Relaxed structures: P-6m2 WN(10-10) on I41/amd MoB(001)

5 cells of WN(10-10) on 4 of MoB(001), with [2-423] along [010]; the film is strained by −2.1% and −3.5% in the plane and +3.0% along its normal. The learned potential PET-MAD placed the film on the substrate, for up to three pairs of terminations. DFT then relaxed up to 6 Å on each side of the interface, with the rest of the substrate held and the rest of the film rigid, and the same atoms of each slab alone.

The strained slab of P-6m2 WN(10-10) alone (25 N and 25 W atoms), relaxed in r2SCAN+rVV10:
50
Lattice="6.2301 0 0 0 6.2301 0 0 0 24" pbc="T T F"
N 2.931 1.197 6.614
N 0.439 2.443 6.614
N 4.177 3.689 6.614
N 1.685 4.935 6.614
N 5.423 6.181 6.614
W 1.062 0.574 7.36
W 4.8 1.82 7.36
W 2.308 3.066 7.36
W 6.046 4.312 7.36
W 3.554 5.558 7.36
N 4.177 0.574 9.038
N 1.685 1.82 9.038
N 5.423 3.066 9.038
N 2.931 4.312 9.038
N 0.439 5.558 9.038
W 6.046 1.196 9.86
W 3.554 2.442 9.86
W 1.062 3.688 9.86
W 4.8 4.934 9.86
W 2.308 6.18 9.86
N 2.929 1.195 11.518
N 0.437 2.441 11.518
N 4.175 3.687 11.518
N 1.683 4.933 11.518
N 5.421 6.179 11.518
W 1.063 0.576 12.386
W 4.801 1.822 12.386
W 2.309 3.068 12.386
W 6.047 4.314 12.386
W 3.555 5.56 12.386
N 4.18 0.577 14.046
N 1.688 1.823 14.046
N 5.426 3.069 14.046
N 2.934 4.315 14.046
N 0.442 5.561 14.046
W 6.051 1.203 14.924
W 3.559 2.449 14.924
W 1.067 3.695 14.924
W 4.805 4.941 14.924
W 2.313 6.187 14.924
N 2.934 1.198 16.598
N 0.442 2.444 16.598
N 4.18 3.69 16.598
N 1.688 4.936 16.598
N 5.426 6.182 16.598
W 1.065 0.576 17.358
W 4.803 1.822 17.358
W 2.311 3.068 17.358
W 6.049 4.314 17.358
W 3.557 5.56 17.358
